Relaxed structures from a DFT study of Ge on Ga's site in free-standing monolayer GaS

They can include metastable forms and reference structures, such as a clean host or a free molecule. Learned potentials proposed many of the starting structures, and made any amorphous part.

A slab (Ga71GeS72, charge +2, net moment 1 μB), relaxed in r2SCAN+rVV10:
144
Lattice="21.4627 0 0 -10.7314 18.5873 0 0 0 21" pbc="T T F"
S 0.001 2.086 8.226
S 3.59 2.072 8.182
S 7.156 2.061 8.215
S 10.732 2.058 8.222
S 14.309 2.062 8.215
S 17.875 2.072 8.184
S -1.791 5.167 8.201
S 1.792 5.167 8.2
S 5.365 5.164 8.214
S 16.101 5.165 8.215
S -3.58 8.258 8.212
S 0 8.255 8.229
S 3.583 8.258 8.214
S 7.15 8.263 8.219
S 14.316 8.265 8.224
S -5.368 11.357 8.212
S 5.372 11.356 8.214
S 8.942 11.36 8.214
S 12.525 11.36 8.216
S 10.734 14.443 8.184
S -7.15 14.452 8.201
S -3.581 14.459 8.226
S 3.584 14.46 8.229
S 7.154 14.452 8.2
S -8.924 17.544 8.227
S 8.927 17.545 8.226
S -5.359 17.554 8.2
S -1.788 17.558 8.212
S 1.79 17.559 8.212
S 5.362 17.555 8.2
S 8.938 5.159 8.254
S 12.526 5.16 8.256
S 10.732 8.267 8.255
S -1.794 11.355 8.251
S 1.795 11.355 8.257
S 0.001 14.463 8.252
Ga 0.001 0 9.142
Ga 3.612 0.023 9.264
Ga 14.307 -0.002 9.29
Ga 17.854 0.023 9.264
Ga 1.826 3.114 9.265
Ga 5.374 3.102 9.283
Ga 8.943 3.079 9.294
Ga 12.521 3.078 9.294
Ga 16.09 3.102 9.283
Ga 19.639 3.115 9.266
Ga -3.576 6.199 9.291
Ga 0.001 6.184 9.284
Ga 3.579 6.197 9.29
Ga 7.138 6.205 9.294
Ga 10.731 6.195 9.291
Ga 14.326 6.204 9.293
Ga -5.357 9.298 9.297
Ga -1.796 9.276 9.294
Ga 1.797 9.273 9.293
Ga 5.363 9.295 9.297
Ga 8.927 9.303 9.294
Ga 12.537 9.304 9.294
Ga -7.149 12.39 9.291
Ga -3.596 12.394 9.294
Ga -0.002 12.392 9.291
Ga 3.6 12.394 9.293
Ga 7.155 12.39 9.29
Ga 10.733 12.383 9.284
Ga 8.948 15.449 9.265
Ga 12.519 15.449 9.266
Ga -5.373 15.494 9.284
Ga -1.801 15.504 9.294
Ga 1.801 15.505 9.293
Ga 5.378 15.496 9.283
Ga -3.573 18.585 9.29
Ga 0 18.58 9.297
Ge 0.001 0 11.649
Ga 3.616 0.036 11.696
Ga 7.153 -0.002 11.731
Ga 14.313 -0.001 11.731
Ga 17.849 0.037 11.696
Ga 1.84 3.11 11.697
Ga 5.376 3.103 11.726
Ga 8.943 3.078 11.735
Ga 12.521 3.077 11.734
Ga 16.088 3.103 11.725
Ga 19.626 3.112 11.698
Ga -3.574 6.194 11.732
Ga 0.001 6.179 11.722
Ga 3.577 6.191 11.731
Ga 7.138 6.205 11.734
Ga 10.731 6.196 11.739
Ga 14.327 6.205 11.734
Ga -5.358 9.298 11.736
Ga -1.796 9.274 11.734
Ga 1.797 9.271 11.734
Ga 5.363 9.295 11.735
Ga 8.926 9.304 11.734
Ga 12.537 9.304 11.735
Ga -7.152 12.394 11.732
Ga -3.597 12.395 11.734
Ga -0.002 12.392 11.739
Ga 3.601 12.395 11.734
Ga 7.158 12.394 11.731
Ga 10.732 12.38 11.727
Ga 8.958 15.439 11.698
Ga 12.509 15.438 11.698
Ga -5.378 15.496 11.722
Ga -1.803 15.505 11.734
Ga 1.803 15.506 11.734
Ga 5.382 15.498 11.721
Ga 0 18.58 11.735
S 0.001 2.011 12.726
S -8.986 17.581 12.725
S 8.99 17.582 12.725
S 3.582 2.066 12.809
S 7.149 2.061 12.807
S 10.732 2.058 12.809
S 14.315 2.062 12.807
S 17.883 2.067 12.808
S -1.78 5.141 12.806
S 1.782 5.14 12.805
S 5.362 5.159 12.808
S 8.937 5.159 12.776
S 12.527 5.159 12.773
S 16.103 5.16 12.807
S 0.001 8.243 12.794
S -3.577 8.251 12.817
S 3.58 8.251 12.814
S 7.151 8.263 12.812
S 10.732 8.269 12.775
S 14.315 8.264 12.807
S -5.372 11.362 12.818
S -1.795 11.354 12.778
S 1.797 11.354 12.771
S 5.376 11.362 12.814
S 8.944 11.365 12.808
S 12.521 11.366 12.806
S -7.168 14.473 12.806
S -3.591 14.464 12.796
S 0.001 14.465 12.776
S 3.594 14.465 12.791
S 7.172 14.474 12.805
S 10.733 14.453 12.81
S -5.387 17.558 12.805
S -1.795 17.559 12.816
S 1.797 17.56 12.815
S 5.39 17.56 12.805

A slab (Ga71GeS72, charge +1), relaxed in r2SCAN+rVV10:
144
Lattice="21.4627 0 0 -10.7314 18.5873 0 0 0 21" pbc="T T F"
S 0.001 2.086 8.228
S 3.592 2.073 8.183
S 7.161 2.066 8.223
S 10.731 2.065 8.225
S 14.302 2.066 8.221
S 17.872 2.074 8.185
S -1.791 5.172 8.206
S 1.792 5.172 8.207
S 5.37 5.168 8.222
S 8.945 5.164 8.225
S 12.519 5.164 8.225
S 16.093 5.169 8.22
S -3.578 8.264 8.225
S 0.001 8.263 8.221
S 3.579 8.264 8.224
S 7.155 8.261 8.225
S 10.732 8.26 8.225
S 14.309 8.262 8.225
S -5.364 11.357 8.226
S -1.788 11.359 8.225
S 1.789 11.359 8.225
S 5.365 11.357 8.224
S 8.941 11.353 8.221
S 12.523 11.353 8.222
S 10.732 14.44 8.185
S -7.148 14.45 8.207
S -3.575 14.456 8.224
S 0 14.456 8.226
S 3.576 14.456 8.222
S 7.149 14.45 8.207
S -8.924 17.544 8.231
S 8.925 17.544 8.229
S -5.356 17.553 8.208
S -1.786 17.554 8.225
S 1.786 17.554 8.225
S 5.356 17.553 8.205
Ga 0 0.001 9.145
Ga 3.615 0.025 9.266
Ga 7.164 0.002 9.295
Ga 10.731 0.003 9.302
Ga 14.299 0.002 9.293
Ga 17.848 0.023 9.263
Ga 1.829 3.118 9.265
Ga 5.38 3.106 9.287
Ga 8.949 3.102 9.301
Ga 12.514 3.102 9.3
Ga 16.083 3.107 9.285
Ga 19.636 3.12 9.265
Ga -3.583 6.203 9.293
Ga 0 6.202 9.286
Ga 3.585 6.203 9.293
Ga 7.162 6.199 9.3
Ga 10.732 6.196 9.302
Ga 14.302 6.199 9.3
Ga -1.788 9.297 9.299
Ga 1.79 9.296 9.299
Ga 5.368 9.292 9.301
Ga 8.944 9.286 9.3
Ga 12.52 9.286 9.3
Ga 16.095 9.293 9.302
Ga -7.151 12.383 9.295
Ga -3.574 12.39 9.3
Ga 0.001 12.392 9.302
Ga 3.576 12.39 9.299
Ga 7.152 12.382 9.293
Ga 10.732 12.375 9.287
Ga 8.946 15.445 9.265
Ga 12.519 15.445 9.267
Ga -5.361 15.487 9.288
Ga -1.785 15.489 9.3
Ga 1.786 15.489 9.299
Ga 5.361 15.487 9.286
Ge 0 -0.001 11.648
Ga 3.621 0.039 11.696
Ga 7.159 0.003 11.735
Ga 10.732 0.002 11.741
Ga 14.305 0.003 11.733
Ga 17.844 0.036 11.693
Ga 1.843 3.113 11.695
Ga 5.382 3.107 11.729
Ga 8.949 3.102 11.739
Ga 12.514 3.101 11.738
Ga 16.082 3.107 11.727
Ga 19.623 3.115 11.696
Ga 0 6.196 11.723
Ga 3.583 6.197 11.733
Ga 7.161 6.199 11.739
Ga 10.732 6.196 11.741
Ga 14.303 6.199 11.738
Ga 17.882 6.197 11.733
Ga -1.788 9.294 11.737
Ga 1.79 9.294 11.737
Ga 5.368 9.292 11.74
Ga 8.944 9.287 11.738
Ga 12.52 9.287 11.738
Ga 16.095 9.292 11.74
Ga -3.576 12.391 11.738
Ga 0.001 12.392 11.739
Ga 3.578 12.391 11.736
Ga 7.156 12.386 11.733
Ga 10.732 12.374 11.728
Ga 14.309 12.387 11.734
Ga 8.955 15.434 11.695
Ga 12.509 15.433 11.697
Ga -5.366 15.489 11.724
Ga -1.787 15.49 11.738
Ga 1.789 15.489 11.737
Ga 5.366 15.49 11.722
S 0.001 2.012 12.721
S -8.987 17.581 12.72
S 8.988 17.581 12.72
S 3.581 2.068 12.811
S 7.153 2.066 12.809
S 10.732 2.065 12.817
S 14.31 2.066 12.807
S 17.882 2.067 12.806
S -1.78 5.143 12.801
S 1.781 5.143 12.799
S 5.366 5.162 12.808
S 8.943 5.163 12.816
S 12.521 5.163 12.815
S 16.098 5.162 12.807
S -3.574 8.256 12.811
S 0.001 8.25 12.807
S 3.576 8.255 12.812
S 7.155 8.261 12.816
S 10.732 8.262 12.816
S 14.309 8.261 12.816
S -5.369 11.363 12.813
S -1.789 11.358 12.814
S 1.791 11.358 12.813
S 5.37 11.363 12.812
S 8.944 11.36 12.808
S 12.52 11.36 12.808
S -7.167 14.473 12.804
S -3.586 14.462 12.808
S 0.001 14.458 12.814
S 3.587 14.462 12.807
S 7.168 14.473 12.801
S 10.732 14.452 12.81
S -5.386 17.558 12.803
S -1.793 17.556 12.814
S 1.795 17.555 12.812
S 5.387 17.558 12.801

A slab (Ga71GeS72, net moment 1 μB), relaxed in r2SCAN+rVV10:
144
Lattice="21.4627 0 0 -10.7314 18.5873 0 0 0 21" pbc="T T F"
S 0.006 2.148 8.026
S 8.869 17.504 8.004
S 10.72 2.064 8.146
S 14.294 2.067 8.123
S 17.874 2.073 8.089
S -1.8 5.199 8.105
S 1.796 5.175 8.137
S 8.937 5.161 8.15
S 12.512 5.167 8.138
S 16.088 5.175 8.123
S -3.585 8.28 8.136
S 0 8.273 8.136
S 3.579 8.263 8.147
S 10.729 8.264 8.147
S 14.304 8.27 8.143
S 1.786 11.361 8.145
S 5.365 11.355 8.145
S 8.947 11.361 8.149
S 7.146 14.442 8.13
S 3.566 14.452 8.134
S 5.33 17.549 8.103
S 1.769 17.553 8.138
S 3.579 2.038 8.189
S 7.145 2.061 8.16
S 5.362 5.155 8.155
S 7.153 8.259 8.15
S -5.374 11.377 8.155
S -1.795 11.369 8.151
S 12.52 11.365 8.154
S -7.18 14.488 8.211
S -3.594 14.467 8.171
S -0.011 14.459 8.151
S 10.757 14.463 8.178
S -9.007 17.589 8.23
S -5.41 17.562 8.217
S -1.81 17.554 8.159
Ga 21.287 0.091 9.09
Ga -1.791 3.116 9.142
Ga 7.143 18.579 9.136
Ga 7.14 0.002 9.246
Ga 10.718 -0.001 9.221
Ga 14.294 0.001 9.199
Ga 1.782 3.104 9.194
Ga 5.364 3.094 9.242
Ga 8.936 3.096 9.227
Ga 12.513 3.1 9.21
Ga 16.088 3.103 9.183
Ga -3.586 6.21 9.199
Ga -0.006 6.204 9.198
Ga 3.579 6.2 9.222
Ga 7.151 6.193 9.225
Ga 10.727 6.197 9.219
Ga 14.303 6.2 9.209
Ga -5.372 9.305 9.218
Ga -1.792 9.3 9.215
Ga 1.788 9.296 9.218
Ga 5.365 9.294 9.223
Ga 8.942 9.294 9.222
Ga 12.518 9.298 9.223
Ga -3.582 12.398 9.234
Ga -0.002 12.394 9.223
Ga 3.576 12.391 9.217
Ga 7.153 12.387 9.218
Ga 10.733 12.39 9.233
Ga 14.3 12.4 9.241
Ga -1.797 15.491 9.235
Ga 1.783 15.49 9.215
Ga 5.357 15.491 9.193
Ga 8.934 15.492 9.179
Ga -8.963 15.526 9.31
Ga -5.372 15.492 9.272
Ga -7.204 18.583 9.319
Ga 14.32 0.002 11.637
Ga 17.906 0.013 11.569
Ga 1.8 3.09 11.634
Ga 12.52 3.098 11.647
Ga 16.091 3.101 11.62
Ga 19.664 3.092 11.575
Ga -3.577 6.193 11.636
Ga -0.005 6.192 11.635
Ga 14.307 6.195 11.646
Ga 5.373 15.499 11.63
Ga 8.967 15.489 11.618
Ge -10.63 18.56 11.607
Ga 10.743 -0.001 11.658
Ga 5.368 3.09 11.678
Ga 8.942 3.097 11.665
Ga 3.579 6.192 11.659
Ga 7.152 6.193 11.662
Ga 10.73 6.195 11.656
Ga -5.36 9.286 11.656
Ga -1.785 9.288 11.653
Ga 1.791 9.291 11.655
Ga 5.368 9.295 11.661
Ga 8.943 9.294 11.66
Ga 12.52 9.292 11.661
Ga -7.141 12.372 11.676
Ga -3.568 12.384 11.672
Ga 0.008 12.389 11.661
Ga 3.584 12.394 11.654
Ga 7.163 12.396 11.655
Ga 10.739 12.387 11.669
Ga -5.346 15.477 11.708
Ga -1.777 15.486 11.673
Ga 1.799 15.491 11.653
Ga -3.556 18.584 11.681
Ga -8.901 15.505 11.76
Ga -7.156 18.537 11.769
S -0.025 2.041 12.674
S 10.739 2.066 12.73
S 14.317 2.067 12.71
S 17.892 2.061 12.666
S -1.79 5.144 12.695
S 1.776 5.149 12.714
S 5.364 5.163 12.741
S 8.944 5.164 12.735
S 12.522 5.161 12.724
S 16.1 5.156 12.708
S -3.571 8.248 12.724
S 0.003 8.25 12.722
S 3.577 8.258 12.732
S 7.154 8.261 12.734
S 10.731 8.258 12.733
S 14.312 8.254 12.728
S -5.351 11.338 12.744
S -1.776 11.348 12.735
S 12.522 11.35 12.746
S 1.798 11.357 12.73
S 5.373 11.366 12.73
S 8.943 11.358 12.737
S 0.018 14.454 12.736
S 3.594 14.464 12.72
S 7.172 14.482 12.704
S 10.721 14.455 12.742
S -1.762 17.552 12.747
S 1.809 17.557 12.724
S 5.398 17.568 12.689
S 8.988 17.596 12.658
S 3.567 2.071 12.751
S 7.161 2.066 12.752
S -7.121 14.412 12.777
S -3.55 14.441 12.761
S -5.313 17.545 12.781
S -8.789 17.453 12.996

A slab (Ga71GeS72, net moment 1 μB), relaxed in r2SCAN+rVV10:
144
Lattice="21.4627 0 0 -10.7314 18.5873 0 0 0 21" pbc="T T F"
S -0.008 2.152 8.005
S -8.873 17.505 8.011
S 3.588 2.071 8.076
S 7.17 2.067 8.11
S 10.744 2.065 8.136
S -1.798 5.176 8.127
S 1.8 5.198 8.093
S 5.375 5.175 8.109
S 8.952 5.168 8.129
S 12.525 5.163 8.145
S -3.581 8.263 8.142
S 0 8.273 8.126
S 3.586 8.28 8.126
S 7.161 8.272 8.136
S 10.734 8.266 8.145
S 14.308 8.261 8.149
S -5.366 11.355 8.142
S -1.786 11.36 8.138
S 1.796 11.369 8.142
S -7.149 14.443 8.129
S -3.567 14.45 8.127
S 0.013 14.458 8.142
S -5.33 17.547 8.093
S -1.767 17.552 8.126
S 17.88 2.039 8.18
S 14.316 2.062 8.154
S 16.098 5.156 8.15
S 5.376 11.378 8.15
S 8.944 11.368 8.155
S 12.514 11.363 8.151
S 3.595 14.467 8.165
S 7.182 14.49 8.212
S 10.706 14.466 8.182
S 1.81 17.554 8.15
S 5.407 17.561 8.211
S 9.005 17.591 8.227
Ga 0.169 0.101 9.084
Ga 1.789 3.113 9.127
Ga -7.14 18.58 9.13
Ga 7.17 0 9.186
Ga 10.745 -0.001 9.211
Ga 14.321 0.002 9.24
Ga -1.783 3.104 9.179
Ga 5.374 3.102 9.167
Ga 8.95 3.1 9.198
Ga 12.526 3.097 9.22
Ga 16.096 3.096 9.236
Ga -3.58 6.199 9.217
Ga 0.005 6.203 9.186
Ga 3.586 6.209 9.185
Ga 7.16 6.2 9.198
Ga 10.735 6.198 9.214
Ga 14.31 6.195 9.222
Ga -5.365 9.294 9.221
Ga -1.788 9.296 9.21
Ga 1.792 9.299 9.205
Ga 5.372 9.305 9.211
Ga 8.945 9.299 9.22
Ga 12.52 9.296 9.223
Ga -7.152 12.387 9.218
Ga -3.575 12.391 9.21
Ga 0.003 12.393 9.215
Ga 3.583 12.398 9.228
Ga 7.163 12.401 9.241
Ga 10.729 12.392 9.237
Ga -8.935 15.492 9.184
Ga -5.356 15.49 9.187
Ga -1.782 15.489 9.205
Ga 1.797 15.491 9.228
Ga 5.372 15.493 9.27
Ga 8.963 15.531 9.314
Ga 7.199 18.585 9.312
Ga 3.571 0.012 11.562
Ga 7.148 0.001 11.623
Ga 10.721 -0.002 11.648
Ga 1.794 3.08 11.56
Ga 5.371 3.101 11.604
Ga 8.942 3.099 11.636
Ga 19.663 3.082 11.619
Ga 0.005 6.187 11.623
Ga 3.575 6.187 11.623
Ga 7.155 6.194 11.636
Ga -1.79 9.289 11.647
Ga 1.785 9.285 11.642
Ga 5.359 9.284 11.648
Ga -3.581 12.392 11.648
Ga -5.368 15.497 11.624
Ga -1.797 15.49 11.643
Ga 12.504 15.486 11.624
Ge 10.648 18.53 11.599
Ga 12.519 3.097 11.658
Ga 16.093 3.091 11.672
Ga 10.732 6.196 11.651
Ga 14.309 6.195 11.66
Ga 17.885 6.188 11.654
Ga -5.366 9.293 11.658
Ga 8.942 9.293 11.658
Ga 12.52 9.295 11.66
Ga -0.007 12.387 11.652
Ga 3.568 12.383 11.665
Ga 7.14 12.372 11.675
Ga 10.724 12.392 11.673
Ga 14.303 12.394 11.655
Ga 1.777 15.485 11.666
Ga 5.345 15.477 11.706
Ga 3.554 18.584 11.675
Ga 8.899 15.511 11.764
Ga 7.15 18.539 11.762
S 0.02 2.019 12.656
S 3.571 2.062 12.653
S 7.145 2.066 12.696
S 10.722 2.065 12.72
S 14.3 2.067 12.745
S 17.894 2.073 12.742
S -1.773 5.14 12.703
S 1.787 5.135 12.681
S 5.363 5.154 12.696
S 8.939 5.16 12.715
S 12.517 5.164 12.73
S 16.099 5.163 12.737
S -0.002 8.245 12.712
S 3.57 8.243 12.713
S -3.574 8.255 12.727
S 7.15 8.252 12.72
S 10.731 8.258 12.73
S 14.309 8.261 12.733
S 1.776 11.345 12.727
S 5.349 11.335 12.739
S -5.368 11.363 12.727
S -1.796 11.354 12.723
S 8.94 11.35 12.746
S 12.521 11.36 12.737
S -7.163 14.479 12.705
S -3.59 14.462 12.712
S -0.018 14.452 12.727
S 10.742 14.461 12.744
S -8.962 17.593 12.66
S -5.386 17.566 12.682
S -1.806 17.556 12.713
S 1.761 17.552 12.739
S 3.548 14.44 12.756
S 7.119 14.412 12.777
S 5.309 17.546 12.776
S 8.78 17.463 12.995

A slab (Ga71GeS72, charge +1), relaxed in HSE06:
144
Lattice="21.5908 0 0 -10.7954 18.6982 0 0 0 21" pbc="T T F"
S 0 2.098 8.231
S 3.612 2.085 8.184
S 7.202 2.078 8.214
S 10.796 2.077 8.214
S 14.389 2.078 8.215
S 17.979 2.085 8.185
S -1.802 5.201 8.204
S 1.802 5.2 8.206
S 5.401 5.198 8.214
S 8.997 5.194 8.214
S 12.594 5.194 8.215
S 16.191 5.198 8.215
S -3.599 8.311 8.217
S 0 8.311 8.215
S 3.599 8.311 8.217
S 7.197 8.31 8.214
S 10.796 8.309 8.214
S 14.394 8.31 8.215
S -5.397 11.425 8.216
S -1.799 11.426 8.215
S 1.799 11.426 8.216
S 5.397 11.425 8.217
S 8.994 11.422 8.214
S 12.597 11.421 8.214
S -7.193 14.538 8.203
S -3.599 14.543 8.214
S 0 14.543 8.215
S 3.598 14.543 8.215
S 7.192 14.537 8.204
S 10.796 14.527 8.184
S -8.979 17.65 8.233
S 8.979 17.65 8.232
S -5.392 17.659 8.204
S -1.798 17.66 8.215
S 1.798 17.659 8.216
S 5.39 17.658 8.204
Ga -0.001 0.001 9.134
Ga 3.636 0.025 9.258
Ga 7.206 0.002 9.278
Ga 10.795 0.003 9.283
Ga 14.385 0.002 9.28
Ga 17.954 0.024 9.257
Ga 1.839 3.136 9.258
Ga 5.413 3.125 9.273
Ga 9.003 3.121 9.281
Ga 12.588 3.12 9.282
Ga 16.178 3.125 9.274
Ga 19.751 3.138 9.258
Ga -0.001 6.239 9.275
Ga 3.606 6.24 9.28
Ga 7.204 6.236 9.281
Ga 10.796 6.232 9.281
Ga 14.388 6.236 9.282
Ga 17.986 6.24 9.28
Ga 5.4 9.348 9.283
Ga 8.997 9.341 9.281
Ga 12.594 9.341 9.281
Ga 16.191 9.348 9.283
Ga -1.8 9.352 9.282
Ga 1.8 9.351 9.282
Ga 10.795 12.447 9.273
Ga -3.597 12.464 9.281
Ga 0 12.465 9.282
Ga 3.597 12.463 9.282
Ga 7.194 12.456 9.279
Ga 14.397 12.456 9.278
Ga 8.999 15.536 9.257
Ga 12.593 15.536 9.257
Ga -5.393 15.579 9.273
Ga -1.797 15.581 9.281
Ga 1.797 15.581 9.281
Ga 5.392 15.579 9.274
Ge 0.001 0 11.657
Ga 3.642 0.04 11.712
Ga 7.202 0.004 11.742
Ga 10.796 0.003 11.745
Ga 14.39 0.003 11.744
Ga 17.952 0.037 11.712
Ga 1.853 3.131 11.712
Ga 5.416 3.127 11.739
Ga 9.003 3.12 11.743
Ga 12.589 3.12 11.744
Ga 16.176 3.126 11.74
Ga 19.739 3.132 11.713
Ga 0 6.233 11.735
Ga 3.604 6.234 11.743
Ga 7.204 6.236 11.743
Ga 10.796 6.232 11.744
Ga 14.388 6.236 11.744
Ga 17.988 6.234 11.744
Ga -1.799 9.35 11.744
Ga 1.8 9.349 11.744
Ga 5.4 9.348 11.746
Ga 8.997 9.342 11.743
Ga 12.595 9.341 11.743
Ga 16.191 9.348 11.746
Ga 10.795 12.445 11.738
Ga -3.598 12.465 11.743
Ga 0 12.465 11.744
Ga 3.598 12.465 11.743
Ga 7.198 12.46 11.743
Ga 14.393 12.46 11.742
Ga 9.01 15.526 11.711
Ga 12.582 15.525 11.712
Ga -5.398 15.581 11.734
Ga -1.799 15.582 11.742
Ga 1.799 15.582 11.743
Ga 5.398 15.582 11.735
S 0 2.015 12.725
S -9.048 17.689 12.724
S 9.05 17.69 12.724
S 3.606 2.082 12.816
S 7.198 2.079 12.808
S 10.795 2.078 12.813
S 14.393 2.078 12.809
S 17.986 2.08 12.815
S -1.791 5.175 12.807
S 1.792 5.174 12.804
S 5.399 5.194 12.808
S 8.997 5.194 12.811
S 12.595 5.194 12.812
S 16.192 5.194 12.809
S -3.597 8.306 12.81
S 0 8.301 12.807
S 3.597 8.306 12.811
S 7.197 8.31 12.813
S 10.795 8.31 12.811
S 14.394 8.31 12.813
S -5.401 11.431 12.809
S -1.8 11.426 12.81
S 1.8 11.426 12.81
S 5.401 11.43 12.81
S 8.997 11.425 12.808
S 12.594 11.425 12.807
S -3.606 14.548 12.805
S 0 14.544 12.809
S 3.607 14.548 12.806
S 10.795 14.534 12.815
S -7.209 14.559 12.806
S 7.21 14.559 12.805
S -5.417 17.662 12.805
S -1.804 17.66 12.809
S 1.803 17.66 12.81
S 5.418 17.662 12.807

A slab (Ga71GeS72, net moment 1 μB), relaxed in HSE06:
144
Lattice="21.5908 0 0 -10.7954 18.6982 0 0 0 21" pbc="T T F"
S -0.008 2.161 8.008
S -8.929 17.612 8.014
S 3.611 2.084 8.075
S 7.213 2.08 8.109
S 10.808 2.078 8.136
S -1.809 5.206 8.127
S 1.81 5.226 8.094
S 5.407 5.206 8.109
S 9.006 5.2 8.129
S 12.6 5.194 8.145
S -3.602 8.312 8.142
S 0 8.322 8.126
S 3.607 8.329 8.126
S 7.203 8.322 8.137
S 10.798 8.316 8.146
S 14.393 8.311 8.149
S -5.398 11.423 8.142
S -1.797 11.428 8.137
S 1.807 11.436 8.142
S -7.192 14.53 8.129
S -3.588 14.537 8.127
S 0.012 14.544 8.142
S -5.364 17.652 8.095
S -1.779 17.657 8.125
S 14.401 2.074 8.154
S 17.987 2.051 8.178
S 16.193 5.187 8.15
S 5.407 11.445 8.151
S 8.997 11.436 8.156
S 12.589 11.432 8.152
S 3.615 14.553 8.165
S 7.222 14.575 8.211
S 10.77 14.553 8.181
S 1.819 17.658 8.15
S 5.436 17.666 8.209
S 9.054 17.693 8.225
Ga 0.162 0.096 9.075
Ga 1.801 3.13 9.119
Ga -7.183 18.693 9.122
Ga 7.213 0.001 9.177
Ga 10.808 -0.001 9.202
Ga 14.405 0.002 9.232
Ga -1.794 3.122 9.172
Ga 5.406 3.121 9.159
Ga 9.004 3.119 9.19
Ga 12.6 3.116 9.212
Ga 16.192 3.114 9.227
Ga -3.601 6.236 9.208
Ga 0.005 6.24 9.178
Ga 3.607 6.246 9.177
Ga 7.203 6.238 9.19
Ga 10.799 6.236 9.206
Ga 14.396 6.232 9.214
Ga -5.398 9.349 9.212
Ga -1.799 9.351 9.201
Ga 1.803 9.354 9.196
Ga 5.403 9.36 9.203
Ga 8.999 9.355 9.213
Ga 12.594 9.352 9.215
Ga -7.195 12.462 9.209
Ga -3.596 12.465 9.202
Ga 0.003 12.467 9.206
Ga 3.604 12.471 9.219
Ga 7.204 12.475 9.233
Ga 10.793 12.467 9.229
Ga -8.989 15.583 9.176
Ga -5.389 15.583 9.179
Ga -1.793 15.582 9.197
Ga 1.807 15.583 9.219
Ga 5.403 15.586 9.261
Ga 9.015 15.621 9.303
Ga 7.238 18.696 9.302
Ga 3.593 0.015 11.579
Ga 7.192 0.002 11.639
Ga 1.807 3.098 11.576
Ga 5.403 3.12 11.62
Ga 19.78 3.099 11.635
Ga 0.006 6.223 11.639
Ga 3.596 6.225 11.639
Ga -5.401 15.591 11.64
Ga 12.577 15.58 11.639
Ge 10.721 18.646 11.612
Ga 10.785 -0.001 11.663
Ga 8.996 3.118 11.651
Ga 12.594 3.116 11.674
Ga 16.189 3.11 11.688
Ga 7.198 6.232 11.651
Ga 10.796 6.234 11.667
Ga 14.395 6.232 11.676
Ga 17.993 6.225 11.669
Ga -5.398 9.348 11.674
Ga -1.8 9.344 11.663
Ga 1.795 9.341 11.658
Ga 5.391 9.34 11.664
Ga 8.996 9.349 11.675
Ga 12.594 9.351 11.676
Ga 7.183 12.449 11.692
Ga -3.603 12.466 11.663
Ga -0.007 12.461 11.667
Ga 3.589 12.457 11.681
Ga 10.788 12.467 11.69
Ga 14.388 12.469 11.671
Ga -1.807 15.582 11.658
Ga 1.788 15.578 11.681
Ga 5.378 15.571 11.721
Ga 3.576 18.695 11.691
Ga 8.953 15.605 11.777
Ga 7.192 18.651 11.775
S 0.022 2.029 12.66
S 3.593 2.075 12.663
S 7.188 2.079 12.703
S 10.786 2.078 12.727
S 18 2.085 12.749
S -1.784 5.17 12.71
S 1.799 5.166 12.687
S 5.395 5.185 12.703
S 8.992 5.192 12.722
S 12.592 5.195 12.737
S 16.195 5.194 12.744
S -3.595 8.304 12.734
S -0.001 8.294 12.719
S 3.591 8.293 12.72
S 7.193 8.302 12.728
S 10.795 8.308 12.738
S 14.394 8.311 12.74
S -5.4 11.432 12.734
S -1.806 11.422 12.73
S 1.787 11.413 12.734
S 5.382 11.404 12.747
S 12.596 11.429 12.745
S -3.612 14.549 12.719
S -0.018 14.539 12.734
S -7.207 14.566 12.712
S -9.016 17.7 12.666
S -5.417 17.672 12.69
S -1.816 17.662 12.72
S 1.772 17.657 12.746
S 14.386 2.079 12.752
S 8.994 11.42 12.753
S 3.57 14.527 12.762
S 7.162 14.501 12.784
S 10.806 14.549 12.752
S 5.343 17.652 12.784
S 8.838 17.571 12.992
